Relaxed structures from a DFT study of OH adsorbed on bare Ni(111)

They can include metastable forms and reference structures, such as a clean host or a free molecule. Learned potentials proposed many of the starting structures, and made any amorphous part.

A slab (HNi64O, net moment 50.1 μB), relaxed in r2SCAN+rVV10 with the first 32 atoms held:
66
Lattice="9.8011 0 0 -4.9006 8.488 0 0 0 23" pbc="T T F"
Ni 0 1.415 5
Ni 2.45 1.415 5
Ni 4.901 1.415 5
Ni 7.351 1.415 5
Ni -1.225 3.537 5
Ni 1.225 3.537 5
Ni 3.675 3.537 5
Ni 6.126 3.537 5
Ni -2.45 5.659 5
Ni 0 5.659 5
Ni 2.45 5.659 5
Ni 4.901 5.659 5
Ni -3.675 7.781 5
Ni -1.225 7.781 5
Ni 1.225 7.781 5
Ni 3.675 7.781 5
Ni 1.225 0.707 7.001
Ni 3.675 0.707 7.001
Ni 6.126 0.707 7.001
Ni 8.576 0.707 7.001
Ni 0 2.829 7.001
Ni 2.45 2.829 7.001
Ni 4.901 2.829 7.001
Ni 7.351 2.829 7.001
Ni -1.225 4.951 7.001
Ni 1.225 4.951 7.001
Ni 3.675 4.951 7.001
Ni 6.126 4.951 7.001
Ni -2.45 7.073 7.001
Ni 0 7.073 7.001
Ni 2.45 7.073 7.001
Ni 4.901 7.073 7.001
Ni -1.211 2.135 9.019
Ni 1.233 2.118 8.987
Ni 3.688 2.115 8.994
Ni 6.142 2.117 8.987
Ni -2.43 4.242 9.002
Ni 0.003 4.242 9.001
Ni 2.458 4.239 8.987
Ni 4.915 4.239 8.987
Ni -3.646 6.349 9.018
Ni -1.214 6.349 9.002
Ni 1.22 6.347 9.019
Ni 3.688 6.36 8.982
Ni -4.889 8.48 8.982
Ni -2.439 8.477 8.987
Ni 0.013 8.476 8.987
Ni 2.464 8.48 8.981
Ni 0.026 1.388 10.97
Ni 2.469 1.403 10.979
Ni 4.919 1.403 10.979
Ni 7.362 1.389 10.971
Ni -1.205 3.464 11.04
Ni 1.288 3.5 10.963
Ni 3.695 3.526 10.979
Ni 6.098 3.501 10.961
Ni 2.486 5.649 10.97
Ni 4.902 5.649 10.972
Ni -2.488 5.681 11.039
Ni 0.073 5.678 11.041
Ni -3.666 7.784 10.972
Ni -1.208 7.822 10.961
Ni 1.253 7.784 10.97
Ni 3.693 7.77 10.965
O -1.214 4.944 12.316
H -1.223 4.948 13.278

A slab (HNi64O, net moment 50.3 μB), relaxed in r2SCAN+rVV10 with the first 32 atoms held:
66
Lattice="9.8011 0 0 -4.9006 8.488 0 0 0 23" pbc="T T F"
Ni 0 1.415 5
Ni 2.45 1.415 5
Ni 4.901 1.415 5
Ni 7.351 1.415 5
Ni -1.225 3.537 5
Ni 1.225 3.537 5
Ni 3.675 3.537 5
Ni 6.126 3.537 5
Ni -2.45 5.659 5
Ni 0 5.659 5
Ni 2.45 5.659 5
Ni 4.901 5.659 5
Ni -3.675 7.781 5
Ni -1.225 7.781 5
Ni 1.225 7.781 5
Ni 3.675 7.781 5
Ni 1.225 0.707 7.001
Ni 3.675 0.707 7.001
Ni 6.126 0.707 7.001
Ni 8.576 0.707 7.001
Ni 0 2.829 7.001
Ni 2.45 2.829 7.001
Ni 4.901 2.829 7.001
Ni 7.351 2.829 7.001
Ni -1.225 4.951 7.001
Ni 1.225 4.951 7.001
Ni 3.675 4.951 7.001
Ni 6.126 4.951 7.001
Ni -2.45 7.073 7.001
Ni 0 7.073 7.001
Ni 2.45 7.073 7.001
Ni 4.901 7.073 7.001
Ni -1.213 2.121 8.982
Ni 1.237 2.115 8.986
Ni 3.688 2.115 8.99
Ni 6.138 2.115 8.986
Ni -2.44 4.249 9.005
Ni 0.016 4.249 9.004
Ni 2.462 4.237 8.99
Ni 4.912 4.236 8.99
Ni -3.656 6.349 9.004
Ni 1.229 6.349 9.004
Ni -1.213 6.359 8.992
Ni 3.687 6.359 8.986
Ni -4.883 8.477 8.982
Ni -2.426 8.479 9.004
Ni 0 8.477 9.005
Ni 2.457 8.478 8.982
Ni 0.016 1.403 10.972
Ni 2.464 1.419 10.976
Ni 4.923 1.418 10.976
Ni 7.371 1.403 10.972
Ni -1.206 3.486 10.954
Ni 1.254 3.513 10.976
Ni 3.694 3.526 10.978
Ni 6.134 3.516 10.976
Ni -2.46 5.636 11.041
Ni 0.047 5.632 11.042
Ni 2.485 5.645 10.976
Ni 4.904 5.645 10.976
Ni -3.691 7.789 10.954
Ni -1.211 7.801 11.039
Ni 1.278 7.79 10.954
Ni 3.694 7.772 10.972
O -1.201 6.353 12.374
H -1.195 6.347 13.336

A slab (HNi64O, net moment 40 μB), relaxed in rev-vdW-DF2 with the first 32 atoms held:
66
Lattice="9.8913 0 0 -4.9457 8.5661 0 0 0 23.2116" pbc="T T F"
Ni 0 1.428 5.046
Ni 2.472 1.428 5.046
Ni 4.946 1.428 5.046
Ni 7.419 1.428 5.046
Ni -1.236 3.57 5.046
Ni 1.236 3.57 5.046
Ni 3.709 3.57 5.046
Ni 6.182 3.57 5.046
Ni -2.473 5.711 5.046
Ni 0 5.711 5.046
Ni 2.473 5.711 5.046
Ni 4.946 5.711 5.046
Ni -3.709 7.853 5.046
Ni -1.236 7.853 5.046
Ni 1.236 7.853 5.046
Ni 3.709 7.853 5.046
Ni 1.236 0.714 7.065
Ni 3.709 0.714 7.065
Ni 6.182 0.714 7.065
Ni 8.655 0.714 7.065
Ni 0 2.855 7.065
Ni 2.472 2.855 7.065
Ni 4.946 2.855 7.065
Ni 7.419 2.855 7.065
Ni -1.236 4.997 7.065
Ni 1.236 4.997 7.065
Ni 3.709 4.997 7.065
Ni 6.182 4.997 7.065
Ni -2.473 7.138 7.065
Ni 0 7.138 7.065
Ni 2.473 7.138 7.065
Ni 4.946 7.138 7.065
Ni 0.004 -0.001 9.069
Ni -1.232 2.139 9.07
Ni 1.238 2.138 9.069
Ni 3.71 2.137 9.072
Ni 6.188 2.137 9.072
Ni -2.466 4.28 9.072
Ni 0.005 4.3 9.105
Ni 2.474 4.28 9.072
Ni 4.95 4.281 9.078
Ni -3.706 6.425 9.072
Ni -1.228 6.424 9.086
Ni 1.236 6.424 9.087
Ni 3.713 6.424 9.072
Ni -2.454 8.554 9.104
Ni 0.003 8.558 9.086
Ni 2.46 8.553 9.105
Ni 0.002 1.426 11.071
Ni 2.464 1.44 11.071
Ni 7.432 1.439 11.071
Ni 4.948 1.47 11.053
Ni 1.248 3.549 11.071
Ni -1.24 3.551 11.071
Ni 3.714 3.568 11.075
Ni 6.186 3.567 11.076
Ni 0.006 5.641 11.139
Ni -2.509 5.688 11.053
Ni 2.517 5.685 11.055
Ni 4.95 5.707 11.075
Ni -3.724 7.853 11.071
Ni -1.293 7.884 11.137
Ni 1.3 7.882 11.139
Ni 3.732 7.851 11.071
O 0.001 7.138 12.4
H -0.012 7.145 13.373

A slab (HNi64O, net moment 40.2 μB), relaxed in vdW-DF2 with the first 32 atoms held:
66
Lattice="10.2343 0 0 -5.1172 8.8632 0 0 0 24.0166" pbc="T T F"
Ni 0 1.478 5.221
Ni 2.558 1.478 5.221
Ni 5.118 1.478 5.221
Ni 7.676 1.478 5.221
Ni -1.279 3.693 5.221
Ni 1.279 3.693 5.221
Ni 3.837 3.693 5.221
Ni 6.397 3.693 5.221
Ni -2.558 5.909 5.221
Ni 0 5.909 5.221
Ni 2.558 5.909 5.221
Ni 5.118 5.909 5.221
Ni -3.837 8.125 5.221
Ni -1.279 8.125 5.221
Ni 1.279 8.125 5.221
Ni 3.837 8.125 5.221
Ni 1.279 0.738 7.31
Ni 3.837 0.738 7.31
Ni 6.397 0.738 7.31
Ni 8.955 0.738 7.31
Ni 0 2.954 7.31
Ni 2.558 2.954 7.31
Ni 5.118 2.954 7.31
Ni 7.676 2.954 7.31
Ni -1.279 5.17 7.31
Ni 1.279 5.17 7.31
Ni 3.837 5.17 7.31
Ni 6.397 5.17 7.31
Ni -2.558 7.386 7.31
Ni 0 7.386 7.31
Ni 2.558 7.386 7.31
Ni 5.118 7.386 7.31
Ni 0.002 0 9.38
Ni -1.276 2.214 9.38
Ni 1.28 2.213 9.38
Ni 3.838 2.211 9.383
Ni 6.401 2.21 9.383
Ni -2.552 4.43 9.383
Ni 2.558 4.43 9.384
Ni 5.12 4.43 9.391
Ni 0.004 4.454 9.425
Ni -3.835 6.649 9.383
Ni 1.274 6.65 9.407
Ni 3.839 6.648 9.384
Ni -1.269 6.65 9.406
Ni 2.541 8.848 9.425
Ni -2.538 8.851 9.424
Ni 0.002 8.852 9.406
Ni 5.117 1.535 11.431
Ni -2.609 5.88 11.431
Ni 2.612 5.878 11.434
Ni 0 1.477 11.452
Ni 2.543 1.497 11.455
Ni 7.691 1.496 11.454
Ni -1.288 3.67 11.454
Ni 1.292 3.669 11.454
Ni 3.841 3.694 11.459
Ni 6.398 3.692 11.459
Ni 0.003 5.799 11.542
Ni 5.119 5.906 11.459
Ni -3.863 8.127 11.455
Ni 3.865 8.125 11.454
Ni -1.377 8.18 11.538
Ni 1.377 8.176 11.542
O -0.005 7.388 12.786
H -0.014 7.394 13.757

A slab (HNi64O, net moment 42.3 μB), relaxed in RPBE with the first 32 atoms held:
66
Lattice="10.0491 0 0 -5.0245 8.7028 0 0 0 23.5819" pbc="T T F"
Ni 0 1.451 5.126
Ni 2.512 1.451 5.126
Ni 5.025 1.451 5.126
Ni 7.537 1.451 5.126
Ni -1.256 3.627 5.126
Ni 1.256 3.627 5.126
Ni 3.768 3.627 5.126
Ni 6.281 3.627 5.126
Ni -2.512 5.802 5.126
Ni 0 5.802 5.126
Ni 2.512 5.802 5.126
Ni 5.025 5.802 5.126
Ni -3.768 7.978 5.126
Ni -1.256 7.978 5.126
Ni 1.256 7.978 5.126
Ni 3.768 7.978 5.126
Ni 1.256 0.725 7.178
Ni 3.768 0.725 7.178
Ni 6.281 0.725 7.178
Ni 8.793 0.725 7.178
Ni 0 2.901 7.178
Ni 2.512 2.901 7.178
Ni 5.025 2.901 7.178
Ni 7.537 2.901 7.178
Ni -1.256 5.076 7.178
Ni 1.256 5.076 7.178
Ni 3.768 5.076 7.178
Ni 6.281 5.076 7.178
Ni -2.512 7.252 7.178
Ni 0 7.252 7.178
Ni 2.512 7.252 7.178
Ni 5.025 7.252 7.178
Ni -1.249 2.171 9.211
Ni 1.261 2.17 9.211
Ni 3.772 2.17 9.213
Ni 6.289 2.17 9.213
Ni -2.503 4.347 9.213
Ni 2.516 4.347 9.213
Ni 5.031 4.348 9.219
Ni 0.007 4.369 9.249
Ni -3.762 6.526 9.213
Ni -1.244 6.526 9.23
Ni 1.257 6.526 9.23
Ni 3.774 6.525 9.213
Ni -5.018 8.701 9.211
Ni -2.488 8.688 9.249
Ni 0.006 8.693 9.23
Ni 2.5 8.687 9.249
Ni 0.008 1.445 11.239
Ni 2.51 1.46 11.24
Ni 5.032 1.495 11.221
Ni 7.556 1.459 11.239
Ni -1.254 3.605 11.239
Ni 1.273 3.604 11.239
Ni 3.778 3.622 11.244
Ni 6.29 3.621 11.244
Ni -2.547 5.774 11.221
Ni 2.565 5.772 11.223
Ni 5.034 5.795 11.244
Ni -3.778 7.975 11.24
Ni 3.796 7.974 11.239
Ni 0.011 5.729 11.315
Ni -1.308 8.007 11.314
Ni 1.325 8.004 11.315
O 0.004 7.25 12.608
H -0.008 7.256 13.579
